Relaxed surfaces of NbLi5P3 (Imm2)

Miller indices refer to the conventional cell with roughly a = 4.2 Å, b = 12.5 Å, c = 6.0 Å. A slab's termination, or an adsorbate's site, needn't be the most stable one. Unless it was free, the lattice is the bulk crystal's, which may come from another functional.

A (010) slab (10 Li, 2 Nb and 6 P atoms, net moment 2 μB), relaxed in r2SCAN:
18
Lattice="4.1522 0 0 0 5.9441 0 0 0 25.5332" pbc="T T F"
Li 0 2.983 7.408
P 2.076 1.639 7.674
Li 0 0.333 7.921
Nb 2.076 2.957 9.641
P 0 4.364 9.601
Li 2.076 5.926 9.697
Li 0 0.149 11.671
P 2.076 1.661 11.654
Li 0 3.092 11.884
Li 2.076 0.12 13.65
Li 2.076 3.121 13.862
P 0 4.633 13.879
Li 0 2.954 15.836
P 2.076 1.392 15.932
Nb 0 5.929 15.892
Li 2.076 3.305 17.612
P 0 4.611 17.859
Li 2.076 0.011 18.125

A (101) slab (20 Li, 4 Nb and 12 P atoms, net moment 2 μB), relaxed in r2SCAN with the first 18 atoms held:
36
Lattice="7.2253 0 0 -3.5872 6.2719 0 0 0 26.7746" pbc="T T F"
Li 3.606 6.216 10.794
Li 3.688 1.87 10.859
Li -0.208 4.129 10.859
P 1.216 2.097 11.588
P 4.652 4.038 11.743
P 1.196 6.043 11.743
Nb 2.387 4.115 12.491
Li 5.985 1.886 12.577
Li -1.334 6.132 12.577
Li 1.161 2.001 14.198
Li 4.881 3.927 14.263
Li 0.985 6.186 14.263
P 2.409 4.154 14.992
P 5.976 1.828 15.147
P -1.381 6.095 15.147
Nb 3.58 6.172 15.895
Li 3.446 1.916 15.981
Li -0.047 3.943 15.981
Li 5.847 2.036 7.53
Li 2.473 4.263 7.49
Li -1.136 6.086 7.53
P 0.062 0.107 8.292
P 3.445 2.022 8.293
P 0.045 3.994 8.293
Nb 1.199 2.067 9.079
Li 4.72 4.107 9.205
Li 1.221 6.136 9.205
Li 5.629 1.911 17.602
Li 2.3 3.965 17.559
Li -1.136 5.835 17.602
P 3.446 5.941 18.369
P 3.353 1.778 18.576
P -0.122 3.793 18.576
Nb 1.004 1.73 18.739
Li 4.636 3.849 19.332
Li 1.039 5.935 19.332
